Relaxed surfaces of TaNaAg2S4 (I-42m)

Miller indices refer to the conventional cell with roughly a = 6.2 Å, c = 9.3 Å. A slab's termination, or an adsorbate's site, needn't be the most stable one. Unless it was free, the lattice is the bulk crystal's, which may come from another functional.

A (001) slab (6 Ag, 3 Na, 12 S and 3 Ta atoms), relaxed in r2SCAN+rVV10:
24
Lattice="6.2604 0 0 0 6.2604 0 0 0 26.2351" pbc="T T F"
S 4.906 1.354 7.413
S 1.354 4.906 7.413
Ta 0 0 8.695
Ag 3.13 0 8.737
Ag 0 3.13 8.737
Na 3.13 3.13 9.076
S 1.308 1.308 10.063
S 4.952 4.952 10.063
S 4.461 1.8 11.796
S 1.8 4.461 11.796
Na 0 0 13.118
Ag 3.13 0 13.118
Ag 0 3.13 13.118
Ta 3.13 3.13 13.118
S 1.8 1.8 14.439
S 4.461 4.461 14.439
S 4.952 1.308 16.172
S 1.308 4.952 16.172
Na 3.13 3.13 17.159
Ta 0 0 17.54
Ag 3.13 0 17.498
Ag 0 3.13 17.498
S 1.354 1.354 18.822
S 4.906 4.906 18.822

A (001) slab (10 Ag, 5 Na, 20 S and 5 Ta atoms), relaxed in r2SCAN+rVV10 with the first 12 atoms held:
40
Lattice="6.2604 0 0 0 6.2604 0 0 0 34.9335" pbc="T T F"
S 1.797 1.797 14.436
S 4.463 4.463 14.436
S 4.927 1.333 16.148
S 1.333 4.927 16.148
Ta 0 0 17.467
Ag 3.13 0 17.467
Ag 0 3.13 17.467
Na 3.13 3.13 17.467
S 1.333 1.333 18.785
S 4.927 4.927 18.785
S 4.463 1.797 20.498
S 1.797 4.463 20.498
S 4.905 1.356 7.411
S 1.356 4.905 7.411
Ta 0 0 8.692
Ag 3.13 0 8.726
Ag 0 3.13 8.726
Na 3.13 3.13 9.089
S 1.307 1.307 10.06
S 4.954 4.954 10.06
S 4.456 1.804 11.792
S 1.804 4.456 11.792
Na 0 0 13.035
Ag 3.13 0 13.115
Ag 0 3.13 13.115
Ta 3.13 3.13 13.123
Ag 3.13 0 21.818
Ag 0 3.13 21.818
Ta 3.13 3.13 21.811
Na 0 0 21.898
S 1.804 1.804 23.141
S 4.456 4.456 23.141
S 4.954 1.307 24.873
S 1.307 4.954 24.873
Na 3.13 3.13 25.845
Ta 0 0 26.242
Ag 3.13 0 26.208
Ag 0 3.13 26.208
S 1.356 1.356 27.523
S 4.905 4.905 27.523
